Relaxed structures from a DFT study of La on Ru's site in a stack of amorphous SiO2 between Ru(0001) electrodes with 1.1 more O per nm²

They can include metastable forms and reference structures, such as a clean host or a free molecule. Learned potentials proposed many of the starting structures, and made any amorphous part.

A periodic cell (LaO74Ru74Si36), relaxed in r2SCAN:
185
Lattice="9.7515 0 0 0.3751 9.7442 0 0.5397 -0.2174 29.5115" pbc="T T T"
Ru 6.264 7.035 0.005
Ru 8.902 7.719 0
Ru 1.76 8.396 0.016
Ru 7.024 9.633 0.031
Ru 0.991 0.15 2.031
Ru 3.616 0.787 1.993
Ru 6.243 1.449 2.007
Ru 8.879 2.076 2.024
Ru 1.754 2.739 1.975
Ru 4.372 3.379 1.994
Ru 6.995 4.042 2.03
Ru 9.624 4.678 2.014
Ru 2.502 5.328 2.043
Ru 5.136 5.982 2.017
Ru 7.741 6.636 2.027
Ru 0.594 7.26 2.051
Ru 3.27 7.923 2.055
Ru 5.886 8.572 2.054
Ru 8.513 9.228 2.055
Ru 2.126 1.235 4.147
Ru 9.241 0.576 4.171
Ru 4.743 1.875 4.151
Ru 7.374 2.53 4.177
Ru 0.25 3.172 4.158
Ru 2.87 3.812 4.158
Ru 5.498 4.475 4.167
Ru 8.127 5.13 4.165
Ru 0.995 5.761 4.168
Ru 3.637 6.421 4.164
Ru 6.251 7.065 4.214
Ru 8.876 7.717 4.183
Ru 1.751 8.365 4.169
Ru 4.381 9.019 4.16
Ru 6.995 9.665 4.181
Ru 0.989 0.142 6.295
Ru 3.606 0.797 6.28
Ru 6.231 1.455 6.314
Ru 8.875 2.083 6.305
Ru 1.73 2.736 6.294
Ru 4.355 3.383 6.289
Ru 6.994 4.059 6.31
Ru 9.617 4.674 6.299
Ru 2.484 5.326 6.292
Ru 5.135 6 6.322
Ru 7.728 6.639 6.336
Ru 0.63 7.285 6.297
Ru 3.255 7.941 6.311
Ru 5.87 8.56 6.327
Ru 8.492 9.232 6.315
Ru 6.655 0.039 8.35
Ru 4.708 1.86 8.346
Ru 2.869 3.847 8.349
Ru 5.44 4.359 8.345
Ru 1.016 5.741 8.338
Ru 9.219 0.598 8.363
Ru 2.118 1.229 8.357
Ru 7.373 2.533 8.353
Ru 10 3.169 8.354
Ru 8.16 5.073 8.387
Ru 3.489 6.401 8.352
Ru 8.902 7.788 8.355
Ru 1.775 8.394 8.364
Ru 4.276 9.105 8.36
La 6.09 7.059 9.584
O 8.309 7.92 10.346
O 7.944 5.356 10.414
Si 8.453 6.608 11.286
O 9.903 6.502 11.972
O 7.203 6.777 12.359
O 5.755 8.909 12.675
O 2.914 0.524 12.863
O 4.651 6.502 13.08
Si 6.011 7.382 13.239
O 2.181 5.555 13.28
Si 1.039 6.714 13.291
O 1.787 8.142 13.373
Si 4.415 0.198 13.476
O 5.168 1.552 13.931
Si 3.655 5.558 13.966
O 4.38 4.117 14.065
Si 2.603 9.33 14.058
O 9.744 6.761 14.531
O 0.544 2.696 14.721
O 4.108 9.008 14.675
O 8.162 4.515 14.801
O 6.448 7.381 14.767
Si 4.585 2.742 14.892
O 1.381 0.342 15.208
O 3.136 2.283 15.407
O 3.327 6.135 15.445
Si 8.953 5.81 15.541
Si 9.199 3.509 15.575
Si 1.614 1.888 15.66
O 5.577 2.916 16.151
O 9.995 4.797 16.276
Si 6.556 7.267 16.361
O 8.015 6.597 16.578
O 8.631 2.522 16.751
Si 3.735 6.546 16.939
O 5.365 6.376 17.013
O 6.526 8.756 16.956
O 1.331 2.275 17.22
O 3.383 8.096 17.271
Si 5.777 2.718 17.749
Si 9.683 2.572 18.032
O 6.487 1.308 18.127
O 2.902 5.704 18.061
O 4.31 2.825 18.427
O 6.712 3.865 18.355
Si 6.387 9.539 18.358
O 9.331 4.001 18.744
Si 3.589 8.661 18.781
O 4.481 -0.108 18.851
O 9.716 1.487 19.232
O 2.295 9.504 19.168
Si 7.86 4.448 19.308
O 7.525 6.027 19.335
O 7.203 8.72 19.467
Si 2.985 5.992 19.683
O 3.871 7.37 19.751
Si 3.756 3.051 19.926
Si 1.309 0.986 20.016
O 2.362 2.231 20.122
Si 7.694 7.38 20.198
O 3.572 4.623 20.269
O 9.27 7.556 20.4
O 1.712 6.328 20.605
O 7.823 3.829 20.801
O 4.924 2.626 20.974
O 0.889 0.364 21.431
Si 10.184 6.777 21.472
O 6.938 7.161 21.615
O 9.502 5.438 22.08
Si 8.551 4.13 22.205
O 3.683 0.988 22.418
Si 4.724 2.224 22.517
O 9.413 2.856 22.729
O 10.318 7.852 22.677
Si 1.329 9.282 22.815
Si 6.762 7.848 23.067
O 7.801 9.12 23.131
O 6.044 1.635 23.227
O 5.275 8.46 23.184
O 2.761 8.694 23.248
O 7.359 4.376 23.256
O 4.138 3.464 23.389
Si 4.103 9.507 23.471
O 0.586 0.662 23.937
Si 6.969 0.62 24.079
Si 9.542 2.062 24.148
O 6.954 6.748 24.239
Si 7.045 5.172 24.621
O 8.103 1.568 24.692
O 3.784 0.517 24.9
Si 4.165 4.108 24.88
O 3.225 5.399 25.043
O 5.673 4.57 25.234
O 6.238 -0.184 25.26
O 10.14 3.082 25.256
O 8.204 4.9 25.691
O 3.577 2.978 25.915
O 0.887 5.562 26.145
Si 3.745 1.419 26.23
Si 9.613 4.309 26.223
O 2.63 7.665 26.248
Si 2.425 6.039 26.313
Si 6.238 9.524 26.822
O 2.612 0.614 27.104
O 5.181 1.289 27.051
O 4.928 8.561 27.186
Si 3.209 8.674 27.419
O 7.577 9.149 27.569
O 9.407 3.748 27.728
O 2.958 5.455 27.745
Ru 2.627 1.008 29.443
Ru 5.278 1.671 29.436
Ru 8.687 4.878 29.448
Ru 9.798 0.305 29.503
Ru 7.907 2.317 29.504
Ru 0.747 2.965 29.459
Ru 3.434 3.629 29.465
Ru 6.055 4.258 29.491
Ru 1.593 5.561 29.489
Ru 4.137 6.152 29.467
Ru 4.941 8.737 29.501

A periodic cell (LaO74Ru74Si36), relaxed in r2SCAN:
185
Lattice="9.7515 0 0 0.3751 9.7442 0 0.5397 -0.2174 29.5115" pbc="T T T"
Ru 1.907 8.51 0.008
Ru 1.918 2.869 1.937
Ru 4.535 3.506 1.943
Ru 1.154 0.285 2.005
Ru 3.781 0.919 1.956
Ru 6.405 1.583 1.953
Ru 9.042 2.209 1.981
Ru 7.157 4.173 1.989
Ru 9.789 4.807 1.978
Ru 2.669 5.457 2.005
Ru 5.297 6.112 1.968
Ru 7.902 6.766 1.988
Ru 0.752 7.385 2.023
Ru 3.434 8.05 2.031
Ru 6.049 8.704 2.008
Ru 8.676 9.362 2.014
Ru 6.783 0.064 4.13
Ru 9.421 0.725 4.127
Ru 2.302 1.371 4.115
Ru 4.916 2.015 4.112
Ru 7.548 2.662 4.127
Ru 0.421 3.309 4.127
Ru 3.042 3.947 4.121
Ru 5.666 4.614 4.127
Ru 8.298 5.267 4.124
Ru 1.173 5.896 4.141
Ru 3.814 6.554 4.127
Ru 9.043 7.85 4.142
Ru 1.922 8.505 4.128
Ru 4.556 9.156 4.127
Ru 6.423 7.201 4.161
Ru 2.683 5.461 6.223
Ru 0.829 7.423 6.24
Ru 8.66 9.406 6.239
Ru 1.175 0.28 6.255
Ru 3.794 0.946 6.26
Ru 6.408 1.597 6.264
Ru 9.055 2.236 6.274
Ru 1.91 2.875 6.27
Ru 4.527 3.531 6.256
Ru 7.159 4.181 6.255
Ru 9.812 4.828 6.264
Ru 5.331 6.152 6.298
Ru 7.892 6.777 6.276
Ru 3.424 8.074 6.273
Ru 6.059 8.691 6.279
Ru 9.079 7.957 8.231
Ru 6.812 0.17 8.295
Ru 9.396 0.755 8.314
Ru 2.335 1.354 8.32
Ru 4.896 2.043 8.312
Ru 7.538 2.655 8.31
Ru 0.431 3.33 8.326
Ru 3.038 3.977 8.321
Ru 5.614 4.553 8.306
Ru 8.319 5.202 8.313
Ru 3.756 6.543 8.307
Ru 1.966 8.527 8.323
Ru 4.515 9.202 8.308
Ru 1.174 5.952 8.371
La 6.591 7.162 10.212
O 8.846 7.966 10.261
O 8.385 5.48 10.363
Si 9.689 6.511 10.377
O 0.662 6.661 11.816
O 6.28 6.313 12.18
O 5.263 8.635 12.724
O 2.468 0.17 13.189
Si 5.377 7.047 13.239
O 3.901 6.38 13.284
Si 0.778 6.472 13.392
Si 4.049 -0.054 13.634
O 1.675 5.131 13.615
O 4.866 1.313 13.932
O 4.088 3.878 14.066
O 9.064 6.37 14.081
O 1.481 7.746 14.114
Si 3.194 5.226 14.16
Si 2.342 9.022 14.514
O 5.988 7.018 14.72
O 0.408 2.399 14.816
O 7.839 4.034 14.758
Si 4.389 2.536 14.916
O 3.927 8.821 14.963
Si 8.512 5.478 15.296
O 2.997 2.053 15.541
Si 9.017 3.244 15.575
O 1.214 0.131 15.662
O 3.02 5.663 15.701
Si 1.477 1.72 15.851
O 5.43 2.787 16.128
O 9.708 4.671 16.07
Si 6.242 7.031 16.299
O 7.657 6.257 16.407
O 6.416 8.538 16.843
O 8.538 2.351 16.863
Si 3.45 6.289 17.093
O 5.087 6.252 17.14
O 1.253 2.318 17.349
O 3.021 7.839 17.342
Si 5.66 2.599 17.726
O 6.312 1.148 18.025
Si 9.587 2.549 18.119
Si 6.259 9.361 18.224
O 2.674 5.499 18.283
O 6.627 3.714 18.362
O 4.22 2.779 18.456
O 9.226 4.008 18.741
O 4.721 9.414 18.693
Si 3.393 8.528 18.766
O 2.199 9.507 19.157
Si 7.74 4.396 19.292
O 7.396 5.971 19.287
O 9.636 1.506 19.355
O 7.129 8.633 19.366
O 3.672 7.309 19.831
Si 2.864 5.887 19.859
Si 3.717 3.008 19.97
Si 1.256 0.97 20.057
Si 7.606 7.319 20.147
O 2.32 2.201 20.191
O 3.573 4.562 20.426
O 9.182 7.457 20.426
O 7.735 3.828 20.812
O 1.613 6.177 20.819
O 4.913 2.533 20.969
O 0.868 0.307 21.462
Si 10.062 6.734 21.569
O 6.828 7.137 21.56
Si 8.451 4.089 22.226
O 9.33 5.447 22.22
O 3.626 0.983 22.462
Si 4.709 2.188 22.521
O 9.359 2.826 22.709
O 10.24 7.848 22.732
Si 1.296 9.253 22.853
Si 6.711 7.815 23.017
O 7.765 9.078 23.071
O 6.02 1.582 23.224
O 5.234 8.437 23.181
O 7.268 4.263 23.306
O 2.723 8.66 23.297
O 4.176 3.459 23.387
Si 4.067 9.482 23.486
Si 6.967 0.569 24.042
O 0.586 0.662 23.958
Si 9.517 2.051 24.136
O 6.929 6.71 24.18
Si 7.025 5.154 24.625
O 8.088 1.523 24.676
O 3.801 0.484 24.919
Si 4.177 4.114 24.869
O 3.233 5.407 25.007
O 10.107 3.092 25.233
O 6.639 9.493 25.23
O 5.665 4.584 25.296
O 8.219 4.942 25.679
O 3.577 2.985 25.899
Si 3.798 1.435 26.21
Si 9.624 4.333 26.199
O 0.926 5.568 26.151
O 2.686 7.687 26.228
Si 2.466 6.06 26.287
Si 6.304 9.545 26.792
O 5.261 1.322 26.988
O 2.685 0.648 27.124
O 4.995 8.594 27.193
Si 3.276 8.696 27.394
O 7.651 9.187 27.538
O 9.433 3.774 27.716
O 3.047 5.502 27.715
Ru 2.786 1.119 29.412
Ru 5.426 1.792 29.393
Ru 8.079 2.453 29.446
Ru 0.901 3.087 29.423
Ru 3.59 3.759 29.418
Ru 6.207 4.383 29.443
Ru 8.842 5.004 29.417
Ru 4.289 6.27 29.427
Ru 7.342 -0.203 29.496
Ru 9.954 0.431 29.466
Ru 1.743 5.686 29.46
Ru 6.963 6.953 29.473
Ru 9.602 7.622 29.477
Ru 5.083 8.857 29.475

A periodic cell (LaO74Ru74Si36), relaxed in r2SCAN:
185
Lattice="9.7515 0 0 0.3751 9.7442 0 0.5397 -0.2174 29.5115" pbc="T T T"
Ru 1.93 8.301 0.005
Ru 1.174 0.047 2.014
Ru 3.797 0.682 1.973
Ru 6.431 1.346 1.976
Ru 9.062 1.977 2.004
Ru 1.93 2.641 1.96
Ru 4.554 3.284 1.977
Ru 7.18 3.942 2.001
Ru 9.805 4.581 2.01
Ru 2.684 5.229 2.016
Ru 5.315 5.884 1.99
Ru 7.926 6.538 2.014
Ru 0.774 7.156 2.046
Ru 3.454 7.823 2.037
Ru 6.066 8.472 2.015
Ru 8.695 9.124 2.033
Ru 9.438 0.487 4.149
Ru 2.32 1.127 4.13
Ru 4.933 1.765 4.107
Ru 7.568 2.424 4.146
Ru 0.44 3.065 4.136
Ru 3.068 3.708 4.142
Ru 5.693 4.366 4.143
Ru 3.831 6.309 4.139
Ru 1.945 8.263 4.149
Ru 4.576 8.911 4.136
Ru 8.317 5.022 4.158
Ru 1.19 5.65 4.161
Ru 6.444 6.963 4.168
Ru 9.062 7.605 4.176
Ru 7.175 9.568 4.155
Ru 2.705 5.199 6.239
Ru 8.676 9.148 6.242
Ru 1.193 0.024 6.275
Ru 3.816 0.681 6.279
Ru 6.435 1.347 6.281
Ru 9.065 1.986 6.319
Ru 1.932 2.618 6.278
Ru 4.552 3.27 6.278
Ru 7.197 3.926 6.258
Ru 9.819 4.572 6.317
Ru 5.357 5.893 6.317
Ru 7.911 6.507 6.322
Ru 0.846 7.165 6.258
Ru 3.457 7.825 6.281
Ru 6.079 8.437 6.302
Ru 9.428 0.482 8.344
Ru 2.333 1.097 8.331
Ru 4.892 1.702 8.311
Ru 3.073 3.701 8.336
Ru 3.809 6.282 8.32
Ru 9.157 7.7 8.309
Ru 1.96 8.256 8.345
Ru 4.521 8.935 8.33
Ru 7.234 9.602 8.324
Ru 7.574 2.265 8.395
Ru 0.511 3.034 8.353
Ru 5.559 4.357 8.354
Ru 1.241 5.674 8.36
Ru 8.39 4.989 8.462
O 7.049 3.811 9.475
La 6.592 6.883 10.064
Si 9.888 6.548 10.283
O 8.565 5.608 10.523
O 0.601 7.168 11.72
O 6.401 6.744 12.193
O 5.246 9.02 12.703
O 2.441 0.535 13.179
O 3.979 6.711 13.217
Si 5.425 7.454 13.206
Si 0.776 6.843 13.29
O 1.718 5.519 13.429
Si 4.025 0.304 13.614
O 4.84 1.669 13.911
O 9.09 6.65 14.014
O 1.467 8.095 14.05
O 4.086 4.224 14.067
Si 3.206 5.586 14.075
Si 2.327 9.36 14.488
O 7.842 4.32 14.717
O 6.003 7.423 14.698
O 0.39 2.681 14.804
Si 4.367 2.871 14.911
O 3.908 9.163 14.937
Si 8.535 5.763 15.233
O 2.97 2.395 15.531
Si 9 3.528 15.559
O 2.942 6.028 15.606
O 1.208 0.432 15.667
Si 1.462 2.023 15.848
O 9.712 4.953 16.032
O 5.41 3.052 16.134
O 7.667 6.536 16.339
Si 6.244 7.293 16.269
O 8.516 2.632 16.845
O 6.395 8.751 16.927
O 5.08 6.442 17.026
Si 3.447 6.544 17.023
O 3.071 8.096 17.322
O 1.229 2.604 17.35
Si 5.628 2.807 17.726
O 6.301 1.364 18.032
Si 9.557 2.804 18.114
O 2.692 5.724 18.208
Si 6.246 9.585 18.295
O 6.578 3.924 18.372
O 4.186 2.938 18.459
O 9.182 4.255 18.743
O 4.338 -0.102 18.781
Si 3.382 8.757 18.768
O 1.796 0 19.094
O 9.614 1.744 19.34
Si 7.687 4.62 19.289
O 7.31 6.188 19.251
O 7.108 8.861 19.452
Si 2.85 6.074 19.799
O 3.614 7.521 19.824
Si 1.228 1.175 20.035
Si 3.698 3.189 19.974
O 2.292 2.401 20.217
Si 7.566 7.496 20.161
O 3.585 4.761 20.367
O 9.15 7.575 20.402
O 1.575 6.295 20.748
O 7.688 4.042 20.805
O 4.877 2.697 20.984
O 0.86 0.443 21.413
Si 10.045 6.853 21.532
O 6.819 7.233 21.58
Si 8.436 4.226 22.215
O 9.335 5.571 22.223
O 3.662 1.018 22.421
Si 4.701 2.256 22.515
O 9.33 2.934 22.654
O 10.232 7.978 22.68
Si 1.295 9.376 22.799
Si 6.709 7.883 23.051
O 7.758 9.149 23.081
O 6.031 1.66 23.195
O 5.222 8.475 23.227
O 7.276 4.358 23.326
O 2.706 8.756 23.264
O 4.135 3.469 23.435
Si 4.066 9.543 23.479
O 0.59 0.782 23.906
Si 6.969 0.655 24.034
Si 9.507 2.16 24.082
O 6.941 6.781 24.218
O 8.093 1.615 24.649
Si 7.01 5.219 24.658
O 3.795 0.55 24.91
Si 4.155 4.123 24.914
O 3.165 5.381 25.027
O 6.272 -0.158 25.232
O 10.104 3.198 25.174
O 5.636 4.648 25.3
O 8.175 4.973 25.741
O 3.616 2.988 25.978
Si 9.602 4.367 26.214
O 0.872 5.632 26.195
O 2.691 7.678 26.232
Si 3.807 1.425 26.253
Si 2.43 6.059 26.309
Si 6.325 9.519 26.796
O 2.709 0.588 27.149
O 5.256 1.276 27.058
O 5.031 8.532 27.161
Si 3.32 8.641 27.408
O 7.679 9.155 27.522
O 9.476 3.716 27.699
O 3.022 5.463 27.711
Ru 2.797 0.918 29.438
Ru 5.447 1.578 29.416
Ru 0.926 2.881 29.434
Ru 8.859 4.778 29.445
Ru 4.307 6.048 29.433
Ru 9.971 0.213 29.483
Ru 8.087 2.227 29.475
Ru 3.615 3.525 29.46
Ru 6.226 4.162 29.471
Ru 1.77 5.466 29.474
Ru 6.986 6.72 29.488
Ru 9.616 7.406 29.495
Ru 5.111 8.636 29.473
Ru 7.735 9.324 29.505
